Relaxed point defects in Zr7N8 (P-1)

Each is one defect in a periodic cell, named by the atoms that it adds and removes. Nearby atoms may have rearranged, and its site needn't be the most stable one. Unless it was free, the lattice is the bulk crystal's, which may come from another functional.

One interstitial Cu atom (CuN40Zr35), relaxed in r2SCAN with the lattice free:
76
Lattice="4.648 -5.8482 6.1782 7.4548 0.3158 -6.1726 8.327 5.1896 6.1782" pbc="T T T"
N 8.459 -0.533 -4.29
Zr 9.316 1.49 -3.866
Cu 6.228 0.601 -3.171
Zr 9.358 -1.195 -2.326
N 4.6 0.837 -1.89
N 10.146 0.843 -1.887
Zr 11.136 2.847 -1.597
N 7.492 -0.669 -1.085
Zr 8.28 1.419 -0.812
N 10.251 -2.064 -0.4
Zr 5.579 -0.008 0.029
Zr 11.161 0.002 -0.009
N 7.434 -3.461 0.396
N 13.027 -3.469 0.395
N 6.49 2.063 0.392
N 12.069 2.06 0.398
Zr 2.889 -1.429 0.822
Zr 8.466 -1.415 0.818
Zr 14.059 -1.425 0.82
Zr 13.085 4.069 0.813
N 10.211 -4.879 1.084
N 3.667 0.67 1.059
N 9.237 0.665 1.058
N 14.815 0.661 1.069
Zr 5.591 -2.849 1.584
Zr 11.188 -2.799 1.567
Zr 15.816 2.639 1.588
Zr 10.227 2.662 1.589
N 6.585 -0.844 1.873
N 12.169 -0.849 1.878
Zr 8.282 -4.325 2.317
Zr 7.396 1.183 2.325
Zr 12.981 1.169 2.325
N 3.687 -2.306 2.691
N 9.261 -2.307 2.687
N 14.84 -2.316 2.698
N 8.319 3.212 2.693
N 13.908 3.218 2.705
N 12.114 -3.582 3.465
N 6.541 -3.541 3.473
N 5.594 1.984 3.475
N 11.172 1.976 3.475
N 16.754 1.962 3.493
Zr 7.451 -1.49 3.841
Zr 13.038 -1.513 3.845
Zr 12.064 4.001 3.851
N 8.268 0.523 4.295
N 13.841 0.503 4.291
Zr 4.636 -2.992 4.579
Zr 10.195 -2.943 4.6
Zr 9.251 2.514 4.577
Zr 14.835 2.493 4.591
N 5.623 -0.989 5.103
N 11.198 -1 5.104
N 16.78 -1.001 5.116
N 10.25 4.526 5.103
Zr 7.353 -4.416 5.343
Zr 6.387 1.095 5.342
Zr 11.96 1.086 5.35
Zr 17.548 1.081 5.36
N 8.37 -2.38 5.77
N 13.943 -2.399 5.772
N 7.422 3.133 5.775
N 12.994 3.126 5.771
Zr 9.274 -0.321 6.179
Zr 14.853 -0.338 6.168
N 10.192 1.731 6.577
Zr 12.175 -1.745 7.007
N 12.935 0.335 7.24
Zr 9.311 -3.168 7.769
N 10.293 -1.174 8.055
N 15.869 -1.181 8.058
Zr 11.104 0.844 8.507
Zr 11.162 -1.833 10.025
N 11.971 0.194 10.477
Zr 13.003 -0.659 12.322
